Relaxed structures: P63/mcm Hf5Ge3(10-10) on F-43m CdTe(110)

2 cells of Hf5Ge3(10-10) on 3 of CdTe(110), with [1-210] along [1-1-2]; the film is strained by +2.7% and +0.8% in the plane and −0.9% along its normal. The learned potential PET-MAD placed the film on the substrate, for up to three pairs of terminations. DFT then relaxed up to 6 Å on each side of the interface, with the rest of the substrate held and the rest of the film rigid, and the same atoms of each slab alone.

The interface (30 Cd, 24 Ge, 40 Hf and 30 Te atoms), relaxed in r2SCAN+rVV10:
124
Lattice="4.6152 6.5269 0 -9.2304 6.5269 0 0 0 50.4" pbc="T T F"
Te -4.618 5.041 7.648
Te -0.002 5.041 7.648
Te -4.618 11.568 7.648
Cd -2.311 3.733 8.455
Cd 2.304 3.733 8.455
Cd -2.311 10.26 8.455
Cd -4.616 6.459 10.068
Cd -0.001 6.459 10.068
Cd -4.616 12.986 10.068
Te -6.926 8.105 10.197
Te -2.31 8.105 10.197
Te 2.305 8.106 10.197
Cd -2.308 3.264 12.459
Cd 2.308 3.264 12.459
Te -4.615 4.895 12.459
Te 0 4.895 12.459
Cd -2.308 9.79 12.459
Te -4.615 11.422 12.459
Cd 0 0 14.766
Te -2.308 1.632 14.766
Cd -4.615 6.527 14.766
Cd 0 6.527 14.766
Te -6.923 8.159 14.766
Te -2.308 8.159 14.766
Cd -2.308 3.264 17.074
Cd 2.308 3.264 17.074
Te -4.615 4.895 17.074
Te 0 4.895 17.074
Cd -2.308 9.79 17.074
Te -4.615 11.422 17.074
Cd 0 0 19.382
Te -2.308 1.632 19.382
Cd -4.615 6.527 19.382
Cd 0 6.527 19.382
Te -6.923 8.159 19.382
Te -2.308 8.159 19.382
Cd -2.308 3.264 21.689
Cd 2.308 3.263 21.689
Te -4.615 4.895 21.689
Te 0 4.895 21.689
Cd -2.308 9.79 21.689
Te -4.615 11.422 21.689
Cd 0 0 23.997
Te -2.308 1.632 23.997
Cd -4.615 6.527 23.997
Cd 0 6.527 23.997
Te -6.923 8.159 23.997
Te -2.308 8.159 23.997
Te -4.497 4.85 26.216
Cd -2.226 9.829 26.246
Cd -2.148 3.24 26.285
Te 0.088 4.969 26.346
Cd -6.771 9.818 26.276
Te -4.515 11.462 26.311
Cd -1.327 5.669 28.713
Cd -4.541 6.138 28.702
Te -7.415 8.503 28.652
Te -2.558 1.921 28.902
Te -1.773 8.765 28.927
Cd -4.491 12.309 28.99
Hf 1.963 3.693 30.95
Hf -6.321 6.938 30.917
Hf -2.797 6.957 30.935
Hf -1.715 3.705 30.961
Hf 0.132 8.595 31.236
Hf 2.473 6.92 31.295
Hf -2.208 10.253 31.334
Ge -4.28 4.818 31.74
Ge -0.075 5.789 31.687
Ge -4.725 9.041 31.722
Hf -4.504 11.827 31.712
Ge 0.313 1.605 31.803
Ge -2.468 2.485 33.292
Ge -6.999 5.762 33.346
Ge -1.893 8.144 33.276
Ge 2.613 4.895 33.355
Hf -2.175 5.329 33.636
Hf 0.104 3.695 33.665
Hf -4.479 6.948 33.651
Hf -6.803 8.589 33.654
Hf 0.673 6.956 34.245
Hf -0.48 0.432 34.301
Hf -5.053 3.679 34.265
Hf -3.887 10.194 34.272
Ge 0.761 2.157 35.958
Hf -2.163 2.915 35.958
Hf 2.411 4.468 35.958
Ge -0.515 5.226 35.958
Ge -3.854 5.42 35.958
Hf -6.778 6.179 35.958
Hf -2.205 7.732 35.958
Ge -5.13 8.49 35.958
Hf -0.455 0.429 37.667
Hf -5.07 3.693 37.667
Hf 0.701 6.953 37.668
Hf -3.914 10.217 37.668
Hf 0.123 3.693 38.236
Hf -2.185 5.323 38.234
Hf -4.492 6.957 38.236
Hf -6.8 8.587 38.234
Ge -2.433 2.521 38.622
Ge 2.683 4.858 38.625
Ge -7.048 5.785 38.622
Ge -1.932 8.122 38.625
Ge 0.379 1.599 40.114
Ge -4.236 4.863 40.114
Ge -0.128 5.779 40.115
Ge -4.743 9.042 40.115
Hf 2.431 6.954 40.5
Hf 0.124 8.586 40.498
Hf -2.184 10.217 40.5
Hf -4.491 11.85 40.498
Hf -1.6 3.707 41.113
Hf 1.842 3.675 41.112
Hf -2.773 6.938 41.112
Hf -6.216 6.971 41.113
Hf 0.014 1.086 42.701
Hf -4.601 4.349 42.701
Hf 0.232 6.295 42.703
Hf -4.383 9.559 42.703
Ge -2.786 2.017 42.793
Ge -7.401 5.281 42.793
Ge 3.038 5.36 42.793
Ge -1.577 8.623 42.793

The strained slab of P63/mcm Hf5Ge3(10-10) alone (24 Ge and 40 Hf atoms), relaxed in r2SCAN+rVV10:
64
Lattice="4.6152 6.5269 0 -9.2304 6.5269 0 0 0 25.6" pbc="T T F"
Hf -1.618 3.612 6.962
Hf 2.011 3.848 6.962
Hf -6.233 6.875 6.962
Hf -2.605 7.111 6.962
Ge 0.444 1.632 7.266
Ge -4.171 4.896 7.266
Ge -0.051 5.827 7.264
Ge -4.667 9.091 7.264
Hf 2.504 6.993 7.384
Hf 0.196 8.625 7.383
Hf -2.111 10.257 7.384
Hf -4.419 11.888 7.383
Ge -2.387 2.525 9.277
Ge 2.78 4.935 9.277
Ge -7.003 5.789 9.277
Ge -1.835 8.198 9.277
Hf 0.197 3.73 9.494
Hf -2.111 5.362 9.497
Hf -4.418 6.993 9.494
Hf -6.726 8.625 9.497
Hf -0.339 0.528 10.068
Hf -4.954 3.791 10.068
Hf 0.731 6.932 10.067
Hf -3.884 10.195 10.067
Ge 0.835 2.195 11.854
Hf -2.089 2.954 11.854
Hf 2.485 4.506 11.854
Ge -0.441 5.264 11.854
Ge -3.78 5.459 11.854
Hf -6.704 6.217 11.854
Hf -2.131 7.77 11.854
Ge -5.056 8.528 11.854
Hf -0.381 0.468 13.563
Hf -4.997 3.731 13.563
Hf 0.775 6.992 13.564
Hf -3.84 10.255 13.564
Hf 0.197 3.731 14.131
Hf -2.111 5.362 14.13
Hf -4.418 6.995 14.131
Hf -6.726 8.625 14.13
Ge -2.359 2.56 14.518
Ge 2.757 4.897 14.521
Ge -6.974 5.823 14.518
Ge -1.858 8.16 14.521
Ge 0.453 1.638 16.01
Ge -4.162 4.901 16.01
Ge -0.054 5.817 16.011
Ge -4.669 9.08 16.011
Hf 2.505 6.992 16.396
Hf 0.198 8.625 16.394
Hf -2.11 10.256 16.396
Hf -4.417 11.888 16.394
Hf -1.526 3.746 17.009
Hf 1.916 3.713 17.008
Hf -6.142 7.009 17.009
Hf -2.699 6.976 17.008
Hf 0.088 1.124 18.597
Hf -4.527 4.388 18.597
Hf 0.306 6.334 18.599
Hf -4.309 9.597 18.599
Ge -2.712 2.056 18.689
Ge -7.327 5.319 18.689
Ge 3.112 5.398 18.689
Ge -1.503 8.661 18.689

The interface (30 Cd, 24 Ge, 40 Hf and 30 Te atoms), relaxed in r2SCAN+rVV10:
124
Lattice="4.6152 6.5269 0 -9.2304 6.5269 0 0 0 48" pbc="T T F"
Te -4.618 5.041 6.503
Te -0.002 5.041 6.503
Te -4.618 11.568 6.503
Cd -2.311 3.733 7.31
Cd 2.304 3.733 7.31
Cd -2.311 10.26 7.31
Cd -4.616 6.459 8.923
Cd -0.001 6.459 8.923
Cd -4.616 12.986 8.923
Te -6.926 8.105 9.052
Te -2.31 8.105 9.052
Te 2.305 8.106 9.052
Cd -2.308 3.264 11.314
Cd 2.308 3.264 11.314
Te -4.615 4.895 11.314
Te 0 4.895 11.314
Cd -2.308 9.79 11.314
Te -4.615 11.422 11.314
Cd 0 0 13.621
Te -2.308 1.632 13.621
Cd -4.615 6.527 13.621
Cd 0 6.527 13.621
Te -6.923 8.159 13.621
Te -2.308 8.159 13.621
Cd -2.308 3.264 15.929
Cd 2.308 3.264 15.929
Te -4.615 4.895 15.929
Te 0 4.895 15.929
Cd -2.308 9.79 15.929
Te -4.615 11.422 15.929
Cd 0 0 18.237
Te -2.308 1.632 18.237
Cd -4.615 6.527 18.237
Cd 0 6.527 18.237
Te -6.923 8.159 18.237
Te -2.308 8.159 18.237
Cd -2.308 3.264 20.544
Cd 2.308 3.263 20.544
Te -4.615 4.895 20.544
Te 0 4.895 20.544
Cd -2.308 9.79 20.544
Te -4.615 11.422 20.544
Cd 0 0 22.852
Te -2.308 1.632 22.852
Cd -4.615 6.527 22.852
Cd 0 6.527 22.852
Te -6.923 8.159 22.852
Te -2.308 8.159 22.852
Cd -2.203 3.566 24.911
Te 0.357 4.727 25.024
Cd -2.29 10.061 24.965
Te -4.766 11.348 25.035
Te -4.552 5.063 25.258
Cd -6.292 8.866 25.516
Cd 0.27 6.572 27.051
Cd -4.922 7.22 27.347
Cd 2.79 4.574 27.496
Te -2.122 8.27 27.489
Te -2.474 2.401 27.658
Te -7.423 5.816 27.894
Ge 0.243 1.521 29.33
Ge -4.438 4.803 29.314
Ge -0.33 5.593 29.427
Ge -5.034 9.082 29.392
Hf -0.075 8.523 29.643
Hf 2.201 6.849 29.698
Hf -2.364 10.17 29.689
Hf -4.728 11.779 29.886
Hf -3.001 6.88 30.178
Hf -1.876 3.648 30.259
Hf 1.605 3.568 30.316
Hf -6.319 6.93 30.396
Ge -1.757 8.592 31.94
Hf -0.133 1.152 31.981
Hf -4.717 4.391 31.993
Ge 2.799 5.344 32.017
Hf -0.084 6.162 32.019
Ge 1.582 8.439 31.969
Hf -4.632 9.363 32.03
Ge -2.986 11.709 32.015
Hf -1.819 3.633 33.681
Hf 1.629 3.622 33.721
Hf -6.431 6.9 33.727
Hf -2.989 6.892 33.672
Hf 2.212 6.889 34.27
Hf -0.096 8.52 34.27
Hf -2.404 10.152 34.27
Hf -4.711 11.784 34.27
Ge 0.157 1.533 34.653
Ge -4.458 4.796 34.653
Ge -0.35 5.717 34.652
Ge -4.965 8.981 34.652
Ge -2.66 2.454 36.145
Ge 2.464 4.796 36.146
Ge -7.275 5.718 36.145
Ge -2.151 8.06 36.146
Hf -0.099 3.625 36.527
Hf -2.405 5.257 36.527
Hf -4.714 6.888 36.527
Hf -7.02 8.521 36.527
Hf 0.483 6.898 37.098
Hf 3.935 6.882 37.098
Hf -0.68 10.145 37.098
Hf -4.133 10.161 37.098
Ge 0.531 2.059 38.818
Hf -2.384 2.836 38.802
Hf 2.193 4.415 38.801
Ge -0.724 5.187 38.817
Ge -4.085 5.322 38.818
Hf -6.999 6.099 38.802
Hf -2.422 7.678 38.801
Ge -5.339 8.45 38.817
Hf 0.474 6.891 40.561
Hf 3.934 6.891 40.563
Hf -4.141 10.155 40.561
Hf -0.681 10.154 40.563
Hf -0.102 3.623 41.071
Hf -2.403 5.26 41.077
Hf -4.717 6.886 41.071
Hf -7.019 8.523 41.077
Ge -2.649 2.468 41.51
Ge 2.449 4.783 41.51
Ge -7.264 5.731 41.51
Ge -2.166 8.046 41.51

The strained slab of P63/mcm Hf5Ge3(10-10) alone (24 Ge and 40 Hf atoms), relaxed in r2SCAN+rVV10:
64
Lattice="4.6152 6.5269 0 -9.2304 6.5269 0 0 0 25.6" pbc="T T F"
Ge 0.12 1.522 6.703
Ge -4.496 4.787 6.703
Ge -0.344 5.761 6.706
Ge -4.959 9.025 6.706
Hf 2.196 6.906 7.133
Hf -0.111 8.537 7.135
Hf -2.418 10.169 7.133
Hf -4.727 11.8 7.136
Hf 1.594 3.609 7.668
Hf -1.822 3.672 7.655
Hf -6.436 6.935 7.655
Hf -3.021 6.872 7.668
Hf -0.14 1.154 9.408
Hf -4.755 4.417 9.408
Ge 2.818 5.339 9.385
Hf -0.081 6.133 9.409
Ge 1.575 8.475 9.384
Ge -1.797 8.602 9.385
Hf -4.696 9.396 9.41
Ge -3.04 11.739 9.384
Hf -1.837 3.65 11.116
Hf 1.614 3.637 11.114
Hf -6.453 6.913 11.115
Hf -3.001 6.9 11.115
Hf 2.197 6.907 11.672
Hf -0.111 8.538 11.672
Hf -2.418 10.17 11.672
Hf -4.726 11.802 11.672
Ge 0.142 1.55 12.055
Ge -4.473 4.814 12.055
Ge -0.365 5.735 12.054
Ge -4.98 8.999 12.054
Ge -2.675 2.472 13.548
Ge 2.449 4.814 13.548
Ge -7.29 5.736 13.548
Ge -2.166 8.077 13.548
Hf -0.113 3.642 13.929
Hf -2.42 5.275 13.929
Hf -4.729 6.906 13.929
Hf -7.035 8.538 13.929
Hf 0.468 6.916 14.5
Hf 3.92 6.9 14.5
Hf -4.148 10.179 14.5
Hf -0.695 10.163 14.5
Ge 0.516 2.077 16.22
Hf -2.398 2.853 16.204
Hf 2.178 4.433 16.203
Ge -0.739 5.205 16.219
Ge -4.1 5.34 16.22
Hf -7.014 6.117 16.204
Hf -2.437 7.696 16.203
Ge -5.354 8.468 16.219
Hf 0.459 6.909 17.963
Hf 3.919 6.908 17.965
Hf -4.156 10.172 17.963
Hf -0.696 10.172 17.965
Hf -0.117 3.641 18.473
Hf -2.418 5.278 18.479
Hf -4.732 6.904 18.473
Hf -7.033 8.541 18.479
Ge -2.664 2.486 18.912
Ge 2.434 4.8 18.912
Ge -7.279 5.749 18.912
Ge -2.181 8.064 18.912

The interface (30 Cd, 24 Ge, 40 Hf and 30 Te atoms), relaxed in r2SCAN+rVV10:
124
Lattice="4.6152 6.5269 0 -9.2304 6.5269 0 0 0 50.4" pbc="T T F"
Te -4.618 5.041 7.668
Te -0.002 5.041 7.668
Te -4.618 11.568 7.668
Cd -2.311 3.733 8.474
Cd 2.304 3.733 8.474
Cd -2.311 10.26 8.474
Cd -4.616 6.459 10.088
Cd -0.001 6.459 10.088
Cd -4.616 12.986 10.088
Te -6.926 8.105 10.216
Te -2.31 8.105 10.216
Te 2.305 8.106 10.216
Cd -2.308 3.264 12.479
Cd 2.308 3.264 12.479
Te -4.615 4.895 12.479
Te 0 4.895 12.479
Cd -2.308 9.79 12.479
Te -4.615 11.422 12.479
Cd 0 0 14.786
Te -2.308 1.632 14.786
Cd -4.615 6.527 14.786
Cd 0 6.527 14.786
Te -6.923 8.159 14.786
Te -2.308 8.159 14.786
Cd -2.308 3.264 17.094
Cd 2.308 3.264 17.094
Te -4.615 4.895 17.094
Te 0 4.895 17.094
Cd -2.308 9.79 17.094
Te -4.615 11.422 17.094
Cd 0 0 19.401
Te -2.308 1.632 19.401
Cd -4.615 6.527 19.401
Cd 0 6.527 19.401
Te -6.923 8.159 19.401
Te -2.308 8.159 19.401
Cd -2.308 3.264 21.709
Cd 2.308 3.263 21.709
Te -4.615 4.895 21.709
Te 0 4.895 21.709
Cd -2.308 9.79 21.709
Te -4.615 11.422 21.709
Cd 0 0 24.017
Te -2.308 1.632 24.017
Cd -4.615 6.527 24.017
Cd 0 6.527 24.017
Te -6.923 8.159 24.017
Te -2.308 8.159 24.017
Cd -2.229 3.684 25.846
Cd -2.52 10.135 26.042
Te 0.185 4.926 26.335
Te -4.601 4.98 26.347
Cd -6.74 9.719 26.353
Te -4.781 11.65 26.578
Te -7.118 7.589 28.152
Te -1.994 8.528 28.262
Cd -4.349 6.927 28.478
Cd -1.37 5.534 28.602
Cd -4.017 11.927 29.767
Te 2.05 8.259 30.156
Ge 0.427 3.5 30.947
Hf -2.621 4.379 31.044
Hf 2.063 5.583 31.048
Hf -7.003 7.646 30.979
Hf -2.58 9.028 31.012
Ge -5.446 9.822 30.979
Ge -0.882 6.52 31.09
Ge -4.219 6.705 31.1
Hf -0.73 1.725 32.593
Hf 0.292 8.339 32.628
Hf -5.449 4.985 32.711
Hf -4.212 11.53 32.684
Hf 2.11 3.396 33.279
Hf -0.211 4.99 33.275
Hf -2.537 6.643 33.288
Hf -4.827 8.303 33.288
Ge 2.351 6.2 33.637
Ge -7.39 7.118 33.629
Ge -2.791 3.846 33.66
Ge -2.272 9.431 33.669
Ge 0.021 2.917 35.128
Ge -4.585 6.181 35.145
Ge -0.459 7.107 35.133
Ge -5.085 10.385 35.147
Hf 4.399 6.654 35.525
Hf 2.089 8.275 35.506
Hf -0.225 9.905 35.537
Hf -2.528 11.545 35.53
Hf -1.948 5.012 36.091
Hf 1.508 5.017 36.091
Hf -6.564 8.275 36.091
Hf -3.107 8.281 36.091
Hf -0.24 2.528 37.802
Ge -3.165 3.286 37.802
Hf -4.855 5.791 37.802
Ge -7.78 6.549 37.802
Ge 2.726 6.743 37.802
Hf -0.198 7.502 37.802
Ge -1.889 10.007 37.802
Hf -4.813 10.766 37.802
Hf -1.978 4.981 39.543
Hf 1.53 5.05 39.541
Hf -6.593 8.244 39.543
Hf -3.085 8.314 39.541
Hf 4.395 6.647 40.154
Hf 2.086 8.278 40.158
Hf -0.221 9.911 40.154
Hf -2.53 11.541 40.158
Ge 0.053 2.955 40.389
Ge -4.562 6.218 40.389
Ge -0.498 7.076 40.388
Ge -5.113 10.339 40.388
Ge -2.789 3.829 42.241
Ge 2.35 6.199 42.23
Ge -7.404 7.093 42.241
Ge -2.265 9.462 42.23
Hf 2.086 3.383 42.317
Hf -0.221 5.014 42.314
Hf -2.529 6.646 42.317
Hf -4.836 8.277 42.314
Hf -0.701 1.89 42.744
Hf -5.316 5.153 42.744
Hf 0.257 8.141 42.745
Hf -4.358 11.405 42.745

The strained slab of P63/mcm Hf5Ge3(10-10) alone (24 Ge and 40 Hf atoms), relaxed in r2SCAN+rVV10:
64
Lattice="4.6152 6.5269 0 -9.2304 6.5269 0 0 0 25.6" pbc="T T F"
Ge 0.402 3.476 6.883
Ge -0.87 6.572 6.884
Ge -4.213 6.74 6.883
Ge -5.485 9.835 6.884
Hf -2.474 4.305 7.041
Hf 2.006 5.743 7.041
Hf -7.089 7.568 7.041
Hf -2.609 9.007 7.041
Hf -0.815 1.754 8.582
Hf -5.431 5.017 8.582
Hf 0.347 8.294 8.582
Hf -4.268 11.558 8.582
Hf 2.074 3.392 9.197
Hf -0.234 5.024 9.197
Hf -2.542 6.656 9.197
Hf -4.849 8.288 9.197
Ge -2.799 3.845 9.614
Ge 2.332 6.203 9.614
Ge -7.415 7.108 9.614
Ge -2.284 9.467 9.614
Ge 0.017 2.929 11.075
Ge -4.598 6.192 11.075
Ge -0.485 7.119 11.075
Ge -5.1 10.383 11.075
Hf 4.381 6.656 11.482
Hf 2.074 8.288 11.479
Hf -0.234 9.919 11.482
Hf -2.542 11.551 11.478
Hf -1.962 5.021 12.037
Hf 1.494 5.027 12.037
Hf -6.578 8.284 12.037
Hf -3.121 8.29 12.037
Hf -0.254 2.537 13.748
Ge -3.179 3.295 13.748
Hf -4.869 5.801 13.748
Ge -7.795 6.559 13.748
Ge 2.712 6.753 13.747
Hf -0.212 7.511 13.748
Ge -1.903 10.016 13.747
Hf -4.827 10.775 13.748
Hf -1.992 4.99 15.489
Hf 1.516 5.06 15.486
Hf -6.607 8.253 15.489
Hf -3.099 8.323 15.486
Hf 4.381 6.657 16.1
Hf 2.071 8.287 16.104
Hf -0.235 9.92 16.1
Hf -2.544 11.55 16.104
Ge 0.039 2.964 16.335
Ge -4.576 6.228 16.335
Ge -0.512 7.085 16.334
Ge -5.127 10.348 16.334
Ge -2.803 3.839 18.186
Ge 2.336 6.208 18.176
Ge -7.418 7.102 18.186
Ge -2.279 9.471 18.176
Hf 2.072 3.392 18.263
Hf -0.235 5.023 18.26
Hf -2.543 6.656 18.263
Hf -4.85 8.287 18.26
Hf -0.715 1.899 18.69
Hf -5.33 5.163 18.69
Hf 0.243 8.151 18.691
Hf -4.372 11.414 18.691
